Relaxed structures from a DFT study of an O vacancy holding one H in amorphous In-Ga oxide (In:Ga = 1:2)

They can include metastable forms and reference structures, such as a clean host or a free molecule. Learned potentials proposed many of the starting structures, and made any amorphous part.

A periodic cell (Ga48HIn24O107, charge -1), relaxed in HSE06:
180
Lattice="13.0356 0 0 0 13.0356 0 0 0 13.0356" pbc="T T T"
O 8.869 3.314 0.015
Ga 10.982 0.537 0.132
O 3.793 2.767 0.127
O 1.082 6.375 0.129
O 6.41 4.631 0.307
Ga 12.998 3.466 0.415
O 6.181 8.762 0.413
O 11.523 2.266 0.463
O 4.26 10.768 0.484
O 8.788 8.278 0.683
Ga 10.018 9.742 0.71
In 2.691 0.972 0.841
O 3.845 5.622 0.771
Ga 4.74 4.052 1.036
O 3.264 8.371 0.971
In 5.604 12.183 1.181
In 10.384 6.77 1.317
In 2.337 10.335 1.328
O 7.07 2.298 1.436
Ga 7.84 4.087 1.429
O 0.472 9.316 1.408
O 10.978 12.622 1.701
O 1.492 12.358 1.844
O 0.867 4.034 1.904
Ga 0.907 5.909 1.896
O 8.95 10.698 1.861
O 10.92 8.713 2.039
O 9.043 5.366 2.076
In 7.415 9.226 2.079
O 4.279 0.33 2.187
In 4.132 7.037 2.281
O 12.212 6.26 2.371
O 7.589 12.973 2.444
Ga 9.347 12.349 2.584
O 6.108 10.785 2.727
O 4.72 3.741 2.831
O 2.232 1.785 2.93
Ga 12.459 9.14 2.943
In 12.77 12.772 2.864
O 5.92 6.148 3.04
Ga 7.649 1.767 3.134
O 12.465 1.759 3.127
O 2.27 6.345 3.056
O 2.978 10.627 3.325
Ga 0.874 2.979 3.437
O 7.514 3.803 3.399
O 9.493 1.578 3.502
O 4.969 8.414 3.594
In 2.793 12.68 3.553
Ga 4.64 10.148 3.75
O 12.551 10.85 3.707
O 7.837 8.306 3.883
Ga 8.812 5.188 3.978
Ga 11.073 2.535 4.098
Ga 5.876 4.612 4.126
In 3.812 2.472 4.199
O 9.991 6.666 4.249
In 6.933 11.983 4.339
In 12.011 6.097 4.441
Ga 6.293 7.376 4.447
O 12.901 8.064 4.395
O 9.306 12.14 4.433
O 12.56 3.909 4.468
Ga 2.616 5.58 4.71
O 7.031 0.985 4.762
O 2.175 3.76 4.768
O 9.985 3.966 4.785
O 0.995 12.773 4.801
Ga 9.353 8.227 4.959
O 3.509 0.667 5.226
O 7.321 5.81 5.193
O 4.284 6.011 5.237
O 5.175 11.083 5.232
Ga 0.381 11.112 5.326
Ga 9.198 0.795 5.408
O 5.35 3.304 5.373
O 10.491 9.598 5.401
O 11.014 1.345 5.589
O 7.632 10.447 5.605
O 1.133 6.098 5.682
O 1.546 9.812 5.839
Ga 0.982 7.982 5.952
Ga 9.346 10.969 6.042
O 5.931 8.095 6.194
Ga 1.928 0.718 6.298
In 0.405 4.177 6.4
O 11.669 5.612 6.441
O 8.521 2.23 6.451
O 0.609 1.984 6.554
In 6.462 2.102 6.607
Ga 9.722 3.563 6.597
Ga 6.069 9.96 6.557
O 2.86 7.977 6.716
O 9.094 7.617 6.784
O 12.361 11.275 6.814
Ga 4.466 7.054 6.894
O 9.15 12.614 6.888
Ga 11.971 1.485 7.136
Ga 7.411 6.115 7.102
O 12.649 8.246 7.342
Ga 11.483 9.708 7.256
Ga 2.762 9.795 7.263
O 2.068 12.123 7.296
O 8.906 5.009 7.37
Ga 10.309 6.293 7.38
O 6.169 0.261 7.528
O 3.2 1.485 7.593
O 5.638 5.69 7.55
O 4.472 10.479 7.622
O 11.204 3.135 7.652
In 4.177 12.651 7.701
O 9.764 10.121 7.794
O 7.059 10.072 8.195
O 0.721 4.271 8.405
Ga 8.492 8.83 8.358
O 6.459 3.203 8.5
O 12.084 0.469 8.633
In 7.992 12.701 8.551
O 3.322 4.329 8.656
O 7.572 7.158 8.703
In 0.406 11.798 8.662
O 4.636 7.879 8.791
Ga 5.151 4.469 8.886
Ga 2.904 2.52 8.995
O 2.015 9.649 8.967
O 10.794 6.082 9.134
O 8.806 1.517 9.265
O 12.146 10.153 9.275
In 11.889 4.262 9.371
O 1.939 7.066 9.433
In 0.313 8.363 9.351
Ga 1.775 5.249 9.64
In 5.585 10.514 9.677
O 4.326 12.289 9.74
Ga 7.752 2.896 9.825
Ga 6.072 7.282 9.807
Ga 3.229 8.363 9.92
O 9.442 8.584 9.959
In 10.634 0.908 10.091
O 9.542 12.081 10.178
O 4.339 2.457 10.274
O 6.902 12.155 10.251
O 1.496 12.4 10.279
O 1.736 2.406 10.438
O 5.655 5.516 10.376
O 8.332 4.494 10.578
O 0.058 5.438 10.577
In 9.454 6.574 10.604
In 10.465 10.259 10.564
O 10.95 2.958 10.696
O 6.408 8.869 10.729
O 3.918 9.975 10.924
In 5.316 0.667 11.005
Ga 2.906 11.566 11.2
O 6.87 2.136 11.301
O 2.74 4.934 11.25
O 0.027 8.199 11.413
Ga 3.111 3.165 11.523
O 11.905 0.194 11.623
O 3.799 7.599 11.562
In 0.916 0.78 11.701
Ga 6.951 5.122 11.656
O 7.707 6.816 11.674
Ga 8.187 12.071 11.652
Ga 12.559 6.399 12.024
O 8.613 10.319 12.11
Ga 7.574 8.639 12.204
O 3.703 13.011 12.181
H 0.92 3.338 12.271
O 10.76 6.937 12.254
Ga 10.539 3.487 12.416
O 1.589 10.638 12.366
O 9.222 0.499 12.51
Ga 2.832 6.345 12.468
O 11.335 10.208 12.504
Ga 0.082 9.598 12.627
Ga 4.455 9.075 12.703
O 6.733 12.939 12.686
Ga 7.753 1.656 12.873
O 11.73 4.777 13.008

A periodic cell (Ga48HIn24O107, charge +1), relaxed in r2SCAN:
180
Lattice="13.0356 0 0 0 13.0356 0 0 0 13.0356" pbc="T T T"
O 3.889 2.822 0.061
O 1.148 6.49 0.125
O 4.402 10.801 0.145
Ga 10.943 0.512 0.166
O 6.488 4.689 0.314
Ga 0.213 2.944 0.357
O 6.294 8.699 0.497
O 11.464 2.225 0.58
O 8.925 8.311 0.65
H 1.05 12.095 0.592
O 3.913 5.643 0.749
O 3.445 8.284 0.792
Ga 10.086 9.822 0.778
In 2.913 1.146 1.002
Ga 4.837 4.098 1.019
In 2.525 10.15 1.075
In 5.761 12.1 1.172
In 10.412 6.819 1.348
O 0.559 9.348 1.347
O 7.154 2.367 1.382
Ga 7.941 4.135 1.395
O 1.231 12.677 1.366
O 10.933 12.586 1.739
O 1.029 3.871 1.778
Ga 0.91 5.743 1.786
O 8.939 10.72 1.879
O 11.015 8.751 2.04
O 9.083 5.404 2.107
In 7.499 9.18 2.134
O 4.361 0.205 2.187
O 12.222 6.133 2.289
In 4.14 7.004 2.308
O 7.489 12.983 2.402
Ga 9.266 12.396 2.611
O 6.102 10.682 2.722
O 4.767 3.754 2.811
Ga 12.575 9.17 2.9
In 12.769 12.796 2.871
O 2.311 1.7 2.979
O 2.234 6.286 2.99
O 2.903 10.668 3.006
Ga 7.583 1.811 3.115
O 12.498 1.766 3.115
O 5.963 6.212 3.062
Ga 0.914 2.968 3.416
O 7.535 3.832 3.396
O 9.447 1.506 3.486
Ga 4.534 10.125 3.64
O 4.798 8.387 3.724
O 12.564 10.88 3.66
In 3.118 12.606 3.799
Ga 11.065 2.537 4.049
Ga 8.821 5.196 4.003
O 7.794 8.38 4.017
Ga 5.926 4.654 4.117
O 10.007 6.683 4.236
In 3.851 2.569 4.261
In 6.673 12.116 4.336
O 12.547 3.938 4.361
In 12.049 6.129 4.387
O 12.923 8.089 4.356
Ga 6.241 7.406 4.518
O 9.049 12.118 4.455
O 6.668 1.146 4.612
O 2.146 3.775 4.741
Ga 2.577 5.613 4.689
O 1.13 12.752 4.692
O 9.975 3.931 4.783
O 4.704 11.457 4.882
Ga 9.354 8.191 5.019
O 7.308 5.822 5.242
O 4.229 6.067 5.243
Ga 0.397 11.139 5.28
Ga 9.267 0.73 5.402
O 3.548 0.854 5.401
O 5.313 3.489 5.441
O 10.353 9.681 5.393
O 11.05 1.279 5.518
O 1.101 6.119 5.683
O 1.6 9.85 5.681
O 7.281 10.659 5.743
Ga 0.993 8.027 5.945
Ga 9.112 10.943 6.077
Ga 1.887 0.773 6.298
In 0.3 4.179 6.339
O 5.885 8.071 6.262
O 0.526 1.988 6.432
O 8.496 2.15 6.355
O 11.658 5.604 6.407
In 6.424 2.17 6.552
Ga 9.669 3.512 6.586
O 2.827 8.053 6.737
O 9.111 7.602 6.832
Ga 6.032 9.839 6.803
O 12.371 11.299 6.766
Ga 4.387 7.026 6.943
O 9.195 12.601 6.916
Ga 11.936 1.441 7.114
Ga 7.301 6 7.192
Ga 11.397 9.767 7.204
Ga 2.73 9.937 7.172
O 2.101 12.136 7.238
O 12.593 8.304 7.263
O 8.865 4.954 7.379
Ga 10.28 6.242 7.363
O 6.129 0.339 7.513
O 11.204 3.128 7.594
O 5.529 5.653 7.643
O 4.48 10.612 7.554
O 2.944 1.578 7.739
O 9.664 10.105 7.813
In 4.123 12.835 7.758
O 6.531 3.264 8.438
O 0.799 4.06 8.366
Ga 8.498 8.74 8.43
O 7.031 9.956 8.371
In 7.983 12.83 8.533
O 12.127 0.479 8.634
In 0.422 11.725 8.633
O 3.244 4.524 8.672
Ga 2.321 2.881 8.755
O 7.503 7.127 8.754
O 4.634 7.999 8.752
O 1.838 9.807 8.822
Ga 5.089 4.338 9.022
O 10.79 6.051 9.105
O 8.883 1.607 9.196
O 12.045 10.164 9.243
In 11.908 4.241 9.348
O 1.931 7.224 9.334
In 0.19 8.361 9.309
Ga 1.85 5.436 9.665
In 5.552 10.626 9.74
Ga 7.82 2.978 9.759
Ga 3.176 8.508 9.811
O 4.279 12.452 9.832
Ga 5.969 7.306 9.853
In 10.665 0.908 10.102
O 9.417 8.544 10.062
O 4.466 2.748 10.214
O 9.507 12.145 10.164
O 6.866 12.253 10.198
O 1.411 12.517 10.245
O 0.086 5.633 10.322
O 5.609 5.528 10.43
O 1.744 2.617 10.501
O 8.349 4.57 10.533
In 9.478 6.494 10.632
In 10.392 10.3 10.558
O 11.016 2.941 10.694
O 3.743 10.083 10.738
O 6.193 8.921 10.936
In 5.257 0.889 11.016
Ga 2.834 11.698 11.133
O 6.939 2.247 11.259
O 2.686 5.079 11.323
Ga 3.227 3.34 11.437
O 3.86 7.657 11.408
O 12.987 8.196 11.406
In 0.892 0.996 11.556
Ga 6.965 5.161 11.642
Ga 8.124 12.139 11.613
O 11.924 0.193 11.677
O 7.709 6.867 11.664
Ga 12.691 6.278 11.996
O 3.258 0.288 12.121
O 8.55 10.387 12.075
Ga 7.651 8.662 12.221
O 10.824 6.486 12.308
O 1.492 10.804 12.375
O 9.186 0.496 12.52
Ga 10.733 3.529 12.45
Ga 2.927 6.532 12.518
Ga 4.725 9.033 12.493
O 11.317 10.259 12.5
O 6.621 0.029 12.604
Ga 0.038 9.602 12.598
O 12.343 4.439 12.693
Ga 7.825 1.766 12.813
O 9.001 3.426 12.998

A periodic cell (Ga48HIn24O107, charge +1), relaxed in HSE06:
180
Lattice="13.0356 0 0 0 13.0356 0 0 0 13.0356" pbc="T T T"
O 3.857 2.841 0.069
O 1.143 6.479 0.134
O 4.404 10.769 0.142
Ga 10.948 0.495 0.164
Ga 0.207 2.952 0.345
O 6.495 4.673 0.3
O 6.317 8.689 0.503
O 11.48 2.204 0.574
H 1.073 12.097 0.588
O 8.935 8.311 0.66
O 3.929 5.657 0.771
O 3.463 8.279 0.846
Ga 10.103 9.809 0.775
In 2.917 1.15 0.993
Ga 4.835 4.103 1.012
In 2.527 10.126 1.072
In 5.744 12.089 1.157
In 10.416 6.817 1.347
O 0.562 9.347 1.34
O 1.218 12.71 1.339
O 7.165 2.352 1.378
Ga 7.951 4.123 1.38
O 10.947 12.578 1.738
O 0.994 3.866 1.779
Ga 0.888 5.734 1.792
O 8.954 10.718 1.861
O 11.031 8.744 2.029
O 9.079 5.408 2.093
In 7.526 9.18 2.129
O 4.362 0.206 2.166
O 12.21 6.135 2.3
In 4.113 6.991 2.357
O 7.491 12.969 2.401
Ga 9.282 12.384 2.615
O 6.118 10.668 2.687
O 4.782 3.732 2.797
Ga 12.583 9.171 2.898
In 12.784 12.785 2.858
O 2.306 1.719 2.952
O 2.213 6.266 2.999
O 2.926 10.691 2.978
Ga 7.621 1.793 3.094
O 5.93 6.203 3.091
O 12.491 1.738 3.158
Ga 0.883 2.96 3.412
O 7.55 3.825 3.372
O 9.465 1.503 3.45
Ga 4.548 10.131 3.608
O 4.796 8.393 3.737
O 12.595 10.88 3.654
In 3.138 12.62 3.785
Ga 8.827 5.195 3.992
O 7.797 8.367 4.005
Ga 11.044 2.508 4.064
Ga 5.948 4.624 4.093
In 3.803 2.61 4.249
O 10 6.686 4.232
In 6.711 12.079 4.311
O 12.521 3.935 4.36
In 12.037 6.135 4.39
O 12.922 8.088 4.354
O 9.064 12.108 4.447
Ga 6.246 7.406 4.52
O 6.948 1.076 4.712
O 2.111 3.774 4.731
Ga 2.527 5.61 4.708
O 1.157 12.744 4.672
O 9.955 3.92 4.776
O 4.735 11.491 4.818
Ga 9.355 8.193 5.02
O 7.305 5.815 5.242
O 4.177 6.04 5.265
Ga 0.423 11.145 5.276
Ga 9.128 0.769 5.392
O 3.538 0.886 5.366
O 5.351 3.425 5.387
O 10.343 9.69 5.392
O 10.953 1.292 5.545
O 1.054 6.114 5.687
O 1.607 9.845 5.691
O 7.275 10.626 5.73
Ga 0.97 8.027 5.954
Ga 9.101 10.958 6.069
Ga 1.889 0.791 6.28
In 0.233 4.167 6.339
O 5.859 8.06 6.255
O 0.497 1.97 6.411
O 8.497 2.202 6.449
O 11.623 5.607 6.395
In 6.437 2.19 6.591
Ga 9.688 3.541 6.588
O 9.153 7.631 6.839
O 2.799 8.029 6.753
Ga 6.026 9.824 6.803
O 12.39 11.299 6.756
Ga 4.367 7.01 6.931
O 9.083 12.618 6.895
Ga 11.905 1.434 7.093
Ga 7.28 5.971 7.193
Ga 11.391 9.786 7.183
Ga 2.74 9.904 7.175
O 2.093 12.181 7.243
O 12.585 8.324 7.275
O 8.866 4.977 7.376
Ga 10.276 6.253 7.386
O 4.471 10.621 7.516
O 6.088 0.393 7.563
O 11.228 3.147 7.584
O 2.944 1.613 7.716
O 5.511 5.647 7.651
O 9.664 10.134 7.799
In 4.098 12.855 7.791
O 0.788 4.061 8.34
Ga 8.514 8.746 8.407
O 7.01 9.92 8.372
O 6.532 3.296 8.467
In 7.959 12.871 8.548
O 12.105 0.476 8.614
In 0.427 11.748 8.625
Ga 2.292 2.903 8.73
O 3.234 4.532 8.711
O 7.499 7.135 8.718
O 4.609 7.994 8.752
O 1.834 9.828 8.81
Ga 5.083 4.35 9.059
O 10.792 6.011 9.118
O 8.879 1.606 9.242
O 12.051 10.199 9.247
In 0.206 8.423 9.305
In 11.923 4.224 9.355
O 1.913 7.249 9.371
Ga 1.86 5.46 9.692
In 5.561 10.622 9.747
Ga 7.817 2.984 9.785
Ga 5.98 7.328 9.808
Ga 3.179 8.514 9.834
O 4.297 12.47 9.839
O 9.462 8.533 10.013
In 10.67 0.893 10.095
O 9.516 12.141 10.176
O 6.881 12.22 10.191
O 4.497 2.77 10.254
O 0.103 5.588 10.343
O 1.408 12.521 10.257
O 5.621 5.572 10.435
O 1.758 2.609 10.483
In 10.393 10.298 10.546
O 8.349 4.574 10.559
In 9.515 6.503 10.645
O 11.034 2.923 10.688
O 3.745 10.11 10.695
O 6.182 8.9 10.939
In 5.255 0.892 11.029
Ga 2.841 11.708 11.135
O 6.95 2.203 11.264
O 2.701 5.087 11.341
Ga 3.219 3.341 11.432
O 13.003 8.204 11.394
In 0.881 1.007 11.547
O 3.812 7.698 11.454
Ga 6.972 5.203 11.645
Ga 8.131 12.122 11.61
O 11.922 0.204 11.669
O 7.761 6.88 11.669
Ga 12.698 6.282 11.991
O 8.553 10.363 12.048
O 3.296 0.282 12.13
Ga 7.655 8.661 12.224
O 10.846 6.523 12.315
Ga 10.738 3.492 12.444
O 1.504 10.804 12.387
O 9.184 0.466 12.543
Ga 2.925 6.526 12.546
Ga 4.741 9.006 12.533
O 11.318 10.246 12.486
Ga 0.043 9.605 12.592
O 6.621 13.029 12.598
O 12.316 4.439 12.698
Ga 7.834 1.74 12.816
O 9.013 3.395 13.002

A periodic cell (Ga48HIn24O107, charge +1), relaxed in r2SCAN:
180
Lattice="13.0356 0 0 0 13.0356 0 0 0 13.0356" pbc="T T T"
O 3.869 2.796 0.143
O 1.155 6.452 0.116
Ga 10.818 0.688 0.186
O 6.419 4.669 0.331
O 4.338 10.9 0.298
O 6.308 8.811 0.38
Ga 0.096 2.839 0.527
O 8.962 8.274 0.527
O 11.282 2.419 0.603
O 3.84 5.621 0.765
Ga 10.097 9.796 0.753
O 3.375 8.403 0.868
In 2.917 1.066 1.059
Ga 4.799 4.105 1.107
In 2.415 10.379 1.203
In 5.767 12.158 1.242
In 10.386 6.765 1.319
O 7.153 2.351 1.396
Ga 7.908 4.13 1.39
O 0.555 9.335 1.404
O 1.573 12.453 1.738
O 10.954 12.633 1.667
O 1.01 3.846 1.813
Ga 0.923 5.719 1.791
O 11.021 8.667 2
In 7.487 9.179 2.047
O 9.015 10.652 1.951
O 9.032 5.414 2.106
O 4.418 0.273 2.322
O 12.197 6.035 2.256
In 4.079 7.039 2.294
O 7.578 12.955 2.405
Ga 9.357 12.361 2.612
O 6.141 10.707 2.745
In 12.804 12.737 2.784
O 4.727 3.694 2.872
Ga 12.55 9.11 2.927
O 2.317 1.733 3.029
O 12.525 1.744 3.046
O 5.894 6.135 3.023
O 2.221 6.244 3.025
Ga 7.66 1.785 3.107
O 2.994 10.6 3.224
O 9.509 1.524 3.447
O 7.534 3.79 3.408
Ga 0.935 2.956 3.464
O 4.889 8.372 3.648
In 2.844 12.614 3.639
Ga 4.639 10.116 3.748
O 12.517 10.838 3.66
O 7.839 8.278 3.867
Ga 11.093 2.5 4.03
Ga 8.819 5.194 3.992
Ga 5.91 4.607 4.127
In 3.862 2.451 4.327
O 10.032 6.665 4.27
O 12.591 3.886 4.419
In 12.046 6.045 4.391
Ga 6.269 7.368 4.446
O 12.94 8 4.361
In 6.91 11.976 4.353
O 9.261 12.117 4.452
O 7.013 1 4.729
O 10.021 3.948 4.735
Ga 2.618 5.576 4.722
O 2.19 3.736 4.82
O 0.995 12.729 4.777
Ga 9.341 8.22 4.966
O 7.326 5.816 5.171
O 5.12 11.086 5.223
O 4.267 6.057 5.256
Ga 0.282 11.099 5.315
O 3.516 0.626 5.352
Ga 9.218 0.767 5.404
O 5.364 3.361 5.439
O 11.031 1.3 5.527
O 10.477 9.588 5.452
O 7.598 10.45 5.644
O 1.158 6.073 5.748
O 1.485 9.826 5.797
Ga 0.996 7.976 5.975
Ga 9.318 10.944 6.089
O 5.949 8.129 6.202
Ga 1.858 0.676 6.314
O 8.563 2.212 6.439
In 0.416 4.117 6.395
O 11.703 5.564 6.447
O 0.535 1.939 6.464
Ga 9.736 3.58 6.549
In 6.499 2.096 6.592
Ga 6.027 9.992 6.593
O 2.851 8.067 6.744
O 9.021 7.593 6.772
O 12.296 11.265 6.833
Ga 4.462 7.122 6.903
O 9.19 12.603 6.914
Ga 11.923 1.424 7.116
Ga 7.448 6.202 7.089
O 8.915 5.013 7.343
Ga 10.316 6.316 7.315
Ga 11.453 9.668 7.296
Ga 2.679 9.925 7.259
O 2.045 12.078 7.322
O 12.624 8.208 7.351
O 6.133 0.261 7.521
O 5.681 5.755 7.513
O 11.242 3.139 7.587
O 2.975 1.519 7.689
O 4.441 10.559 7.666
In 4.122 12.755 7.75
O 9.731 10.055 7.883
O 7.048 10.144 8.239
O 6.388 3.18 8.466
O 0.924 3.973 8.458
Ga 8.425 8.855 8.497
In 7.97 12.684 8.545
O 3.354 4.499 8.623
O 12.05 0.472 8.652
In 0.352 11.739 8.69
Ga 5.192 4.542 8.813
O 7.567 7.177 8.785
O 4.67 7.934 8.782
Ga 2.611 2.779 8.88
O 1.889 9.746 8.962
O 10.768 6.171 9.087
O 8.751 1.535 9.261
In 11.858 4.311 9.261
O 12.084 10.097 9.316
O 1.992 7.19 9.416
In 0.216 8.276 9.41
Ga 1.88 5.388 9.556
In 5.54 10.594 9.68
Ga 7.706 2.926 9.759
O 4.201 12.374 9.841
Ga 6.03 7.303 9.914
Ga 3.245 8.479 9.868
In 10.596 0.981 10.111
O 4.079 2.457 10.2
O 0.087 5.667 10.215
O 9.278 8.609 10.218
O 9.494 12.137 10.171
O 6.817 12.249 10.243
O 1.348 12.489 10.32
O 8.248 4.545 10.448
O 5.586 5.494 10.388
In 9.342 6.458 10.538
O 10.917 3.061 10.633
In 10.412 10.318 10.603
O 1.558 2.595 10.691
O 6.338 8.958 10.782
H 0.851 3.243 10.878
O 3.845 10.027 10.872
In 5.178 0.77 11.046
Ga 2.787 11.592 11.142
O 6.727 2.327 11.272
O 2.653 5.017 11.277
O 3.939 7.626 11.481
O 12.8 8.053 11.486
Ga 3.234 3.325 11.559
Ga 6.915 5.086 11.647
O 7.607 6.826 11.637
Ga 8.102 12.169 11.632
O 11.809 0.284 11.722
In 0.844 0.746 11.843
Ga 12.722 6.131 11.965
Ga 7.69 8.704 12.099
O 3.178 0.22 12.161
O 8.579 10.467 12.173
O 10.729 5.945 12.286
O 1.532 10.579 12.282
Ga 10.697 3.796 12.368
O 9.11 0.597 12.461
O 12.606 4.244 12.458
Ga 2.919 6.489 12.479
O 11.36 10.229 12.515
O 6.571 0.067 12.628
Ga 4.606 9.127 12.617
Ga 0.057 9.496 12.642
Ga 7.735 1.837 12.768
O 8.912 3.513 12.915

A periodic cell (Ga48HIn24O107, charge +1), relaxed in HSE06:
180
Lattice="13.0356 0 0 0 13.0356 0 0 0 13.0356" pbc="T T T"
Ga 10.845 0.471 0.145
O 1.138 6.382 0.113
O 3.866 2.826 0.158
O 6.455 4.657 0.308
O 4.264 10.957 0.291
O 6.227 8.861 0.395
Ga 0.065 2.857 0.509
O 11.325 2.181 0.579
O 8.866 8.289 0.628
O 3.891 5.671 0.758
Ga 10.062 9.769 0.757
In 2.919 1.09 1.048
O 3.35 8.496 0.975
Ga 4.816 4.138 1.096
In 2.361 10.426 1.238
In 5.726 12.148 1.246
In 10.384 6.788 1.336
O 7.152 2.326 1.4
Ga 7.918 4.098 1.384
O 0.518 9.355 1.388
O 1.549 12.503 1.74
O 10.961 12.544 1.7
O 0.978 3.839 1.809
Ga 0.886 5.71 1.806
O 8.954 10.686 1.886
O 10.983 8.695 2.033
O 9.064 5.375 2.078
In 7.453 9.198 2.068
O 4.408 0.296 2.3
O 12.202 6.103 2.303
In 4.056 7.071 2.302
O 7.553 12.951 2.43
Ga 9.335 12.348 2.618
O 6.105 10.717 2.747
In 12.797 12.749 2.806
O 4.746 3.708 2.856
Ga 12.531 9.131 2.925
O 2.319 1.773 3.001
O 2.222 6.227 3.005
O 5.87 6.157 3.037
O 12.511 1.741 3.084
Ga 7.657 1.775 3.114
O 2.981 10.665 3.239
O 9.5 1.529 3.449
O 7.537 3.797 3.385
Ga 0.915 2.962 3.463
In 2.84 12.673 3.623
O 4.864 8.385 3.671
O 12.57 10.85 3.668
Ga 4.606 10.127 3.759
O 7.825 8.294 3.879
Ga 11.078 2.502 4.046
Ga 8.83 5.191 3.969
Ga 5.923 4.615 4.111
O 10.023 6.668 4.239
In 3.848 2.5 4.311
O 12.579 3.901 4.42
In 12.043 6.082 4.406
Ga 6.26 7.382 4.448
O 12.937 8.036 4.369
In 6.887 11.985 4.354
O 9.257 12.128 4.451
O 10.004 3.945 4.743
Ga 2.6 5.588 4.709
O 7.047 0.995 4.756
O 2.175 3.752 4.805
O 1.013 12.757 4.776
Ga 9.348 8.215 4.954
O 7.334 5.822 5.162
O 5.117 11.088 5.228
O 3.509 0.683 5.314
O 4.243 6.046 5.265
Ga 0.343 11.116 5.312
Ga 9.174 0.784 5.404
O 5.384 3.356 5.413
O 10.462 9.606 5.408
O 10.993 1.321 5.543
O 7.582 10.466 5.625
O 1.14 6.094 5.719
O 1.526 9.838 5.814
Ga 0.994 7.995 5.968
Ga 9.298 10.962 6.063
O 5.927 8.13 6.198
Ga 1.878 0.705 6.304
In 0.403 4.146 6.38
O 11.7 5.586 6.435
O 0.544 1.959 6.463
O 8.54 2.232 6.458
In 6.486 2.118 6.614
Ga 9.727 3.582 6.553
Ga 6.029 9.991 6.585
O 2.842 8.048 6.747
O 9.082 7.597 6.772
O 12.329 11.282 6.804
Ga 4.451 7.107 6.885
O 9.122 12.617 6.899
Ga 11.931 1.452 7.095
Ga 7.455 6.184 7.074
Ga 11.45 9.703 7.225
O 8.925 5.022 7.345
O 12.629 8.258 7.342
Ga 2.716 9.891 7.268
O 2.048 12.116 7.326
Ga 10.334 6.3 7.358
O 5.682 5.76 7.514
O 6.099 0.31 7.565
O 11.234 3.146 7.592
O 3.009 1.525 7.676
O 4.447 10.567 7.672
O 9.741 10.102 7.811
In 4.108 12.75 7.803
O 7.041 10.102 8.222
O 0.927 4.018 8.413
Ga 8.47 8.85 8.417
O 6.423 3.214 8.496
In 7.948 12.722 8.546
O 12.054 0.485 8.62
O 3.379 4.488 8.653
O 7.573 7.19 8.719
In 0.351 11.798 8.667
Ga 5.216 4.563 8.832
O 4.621 7.909 8.788
Ga 2.67 2.773 8.873
O 1.948 9.726 8.973
O 10.824 6.085 9.116
O 8.763 1.531 9.291
In 11.871 4.243 9.285
O 12.105 10.177 9.299
O 1.919 7.155 9.422
In 0.256 8.406 9.371
Ga 1.858 5.361 9.568
In 5.548 10.551 9.68
Ga 7.728 2.933 9.804
Ga 6.059 7.323 9.81
Ga 3.217 8.436 9.901
O 4.219 12.351 9.87
O 9.429 8.575 10.033
In 10.607 0.9 10.082
O 4.129 2.421 10.201
O 9.487 12.101 10.157
O 6.823 12.207 10.229
O 1.377 12.49 10.301
O 0.141 5.361 10.426
O 5.641 5.549 10.382
O 8.304 4.542 10.507
O 1.597 2.596 10.606
In 9.463 6.524 10.604
In 10.423 10.294 10.579
O 11.005 2.928 10.658
H 0.925 3.29 10.716
O 6.36 8.908 10.749
O 3.863 10.019 10.887
In 5.21 0.737 11.039
Ga 2.802 11.596 11.174
O 6.765 2.243 11.282
O 2.724 4.971 11.257
O 12.946 8.085 11.421
Ga 3.271 3.276 11.545
O 3.806 7.659 11.548
Ga 6.964 5.159 11.645
Ga 8.099 12.101 11.612
O 11.831 0.149 11.67
O 7.716 6.851 11.665
In 0.841 0.762 11.792
Ga 12.66 6.182 11.997
O 8.57 10.382 12.1
O 3.158 0.27 12.153
Ga 7.605 8.684 12.166
O 10.791 6.396 12.299
O 1.521 10.628 12.303
Ga 10.667 3.496 12.409
O 9.104 0.484 12.494
Ga 2.881 6.403 12.463
O 11.326 10.164 12.5
O 6.567 0.001 12.63
Ga 0.062 9.51 12.616
O 12.289 4.347 12.745
Ga 4.504 9.157 12.663
Ga 7.728 1.739 12.796
O 8.926 3.406 12.941
